Relaxed crystal structures

Sc2AlSi2 (I4/mmm), relaxed in PBE:
{"group": "I4/mmm", "cell": {"a": 3.778, "c": 14.209}, "sites": [["Sc", "4e", 0, 0, 0.3606], ["Al", "2a", 0, 0, 0], ["Si", "4e", 0, 0, 0.1685]]}

Y2AlGe2 (P4/mbm), relaxed in PBE:
{"group": "P4/mbm", "cell": {"a": 7.036, "c": 4.32}, "sites": [["Y", "4h", 0.1767, 0.6767, 0.5], ["Al", "2a", 0, 0, 0], ["Ge", "4g", 0.3711, 0.8711, 0]]}

La2GaGe2 (Cmcm), relaxed in r2SCAN:
{"group": "Cmcm", "cell": {"a": 4.495, "b": 26.26, "c": 4.229}, "sites": [["La", "4c", 0, 0.4314, 0.25], ["La", "4c", 0, 0.7039, 0.25], ["Ge", "4c", 0, 0.0242, 0.25], ["Ga", "4c", 0, 0.1182, 0.25], ["Ge", "4c", 0, 0.828, 0.25]]}

La2TlGe2 (P4/mbm), relaxed in PBE:
{"group": "P4/mbm", "cell": {"a": 7.925, "c": 4.356}, "sites": [["La", "4h", 0.1808, 0.6808, 0.5], ["Tl", "2a", 0, 0, 0], ["Ge", "4g", 0.3866, 0.8866, 0]]}

La2InSn2 (P4/mbm), relaxed in PBE:
{"group": "P4/mbm", "cell": {"a": 8.081, "c": 4.71}, "sites": [["La", "4h", 0.1759, 0.6759, 0.5], ["In", "2a", 0, 0, 0], ["Sn", "4g", 0.3723, 0.8723, 0]]}

La2GaGe2 (Amm2), relaxed in r2SCAN:
{"group": "Amm2", "cell": {"a": 4.488, "b": 4.248, "c": 26.082}, "sites": [["La", "2b", 0.5, 0, 0.468], ["La", "2b", 0.5, 0, 0.0991], ["La", "2a", 0, 0, 0.2424], ["La", "2a", 0, 0, 0.8736], ["Ge", "2a", 0, 0, -0.0039], ["Ge", "2a", 0, 0, 0.5552], ["Ga", "2a", 0, 0, 0.6491], ["Ge", "2b", 0.5, 0, 0.6925], ["Ga", "2b", 0.5, 0, 0.7869], ["Ge", "2b", 0.5, 0, 0.3423]]}

La2GaGe2 (Cmcm), relaxed in PBE:
{"group": "Cmcm", "cell": {"a": 4.233, "b": 26.265, "c": 4.515}, "sites": [["La", "4c", 0, 0.4257, 0.25], ["La", "4c", 0, 0.7987, 0.25], ["Ga", "4c", 0, 0.0207, 0.25], ["Ge", "4c", 0, 0.1156, 0.25], ["Ge", "4c", 0, 0.6778, 0.25]]}
